Relaxed surfaces of ThNi2P2 (P4/nmm)

Miller indices refer to the conventional cell with roughly a = 4.1 Å, c = 8.9 Å. A slab's termination, or an adsorbate's site, needn't be the most stable one. Unless it was free, the lattice is the bulk crystal's, which may come from another functional.

A (100) slab (12 Ni, 12 P and 6 Th atoms), relaxed in RPBE:
30
Lattice="4.1413 0 0 0 9.0746 0 0 0 25.9734" pbc="T T F"
P 3.106 4.62 7.523
Ni 1.035 3.566 7.823
P 1.035 1.104 7.851
Th 1.035 6.786 7.963
Ni 3.106 0.057 8.118
Th 3.106 2.328 9.796
P 1.035 4.536 9.842
Ni 3.106 5.514 9.793
P 3.106 7.85 9.934
Ni 1.035 9.053 9.969
P 3.106 4.548 11.897
P 1.035 1.188 11.951
Ni 1.035 3.543 11.953
Th 1.035 6.779 11.996
Ni 3.106 9.067 11.96
Ni 1.035 0.008 14.013
Th 3.106 2.295 13.978
Ni 3.106 5.531 14.021
P 3.106 7.886 14.022
P 1.035 4.527 14.076
Ni 3.106 0.022 16.004
P 1.035 1.225 16.04
P 3.106 4.539 16.131
Ni 1.035 3.561 16.18
Th 1.035 6.747 16.178
Ni 1.035 9.017 17.856
Th 3.106 2.288 18.011
P 3.106 7.971 18.122
Ni 3.106 5.508 18.151
P 1.035 4.455 18.45

A (100) slab with H added as an adsorbate (1 H, 24 Ni, 24 P and 12 Th atoms), relaxed in RPBE with the first 30 atoms held:
61
Lattice="8.2827 0 0 0 9.0746 0 0 0 25.9734" pbc="T T F"
P 3.106 4.62 6.273
P 7.247 4.62 6.273
P 1.035 1.104 6.601
P 5.177 1.104 6.601
Ni 1.035 3.566 6.573
Ni 5.177 3.566 6.573
Th 1.035 6.786 6.713
Th 5.177 6.786 6.713
Ni 3.106 0.057 6.868
Ni 7.247 0.057 6.868
Th 3.106 2.328 8.546
Th 7.247 2.328 8.546
Ni 3.106 5.514 8.543
Ni 7.247 5.514 8.543
P 1.035 4.536 8.592
P 5.177 4.536 8.592
P 3.106 7.85 8.684
P 7.247 7.85 8.684
Ni 1.035 9.053 8.719
Ni 5.177 9.053 8.719
P 3.106 4.548 10.647
P 7.247 4.548 10.647
P 1.035 1.188 10.701
P 5.177 1.188 10.701
Ni 1.035 3.543 10.703
Ni 5.177 3.543 10.703
Th 1.035 6.779 10.746
Th 5.177 6.779 10.746
Ni 3.106 9.067 10.71
Ni 7.247 9.067 10.71
Ni 1.035 0.002 12.734
Th 3.11 2.296 12.726
Th 7.244 2.296 12.726
Ni 5.177 0.009 12.755
P 1.035 4.515 12.834
P 5.177 4.532 12.822
Ni 3.1 5.531 12.773
Ni 7.253 5.531 12.773
P 3.108 7.889 12.78
P 7.245 7.889 12.78
P 1.035 1.188 14.735
Ni 3.085 0.026 14.799
Ni 7.268 0.026 14.799
P 5.177 1.234 14.8
Ni 1.035 3.525 14.94
Ni 5.177 3.563 14.916
P 3.099 4.52 14.876
P 7.254 4.52 14.876
Th 5.177 6.733 14.913
Th 1.035 6.758 14.932
Ni 5.177 8.997 16.589
Ni 1.035 0.002 16.685
Th 3.076 2.287 16.798
Th 7.278 2.287 16.798
P 3.116 7.925 16.848
P 7.237 7.925 16.848
Ni 3.108 5.505 16.884
Ni 7.246 5.505 16.884
P 5.177 4.445 17.187
P 1.035 4.478 17.177
H 1.035 1.302 17.717
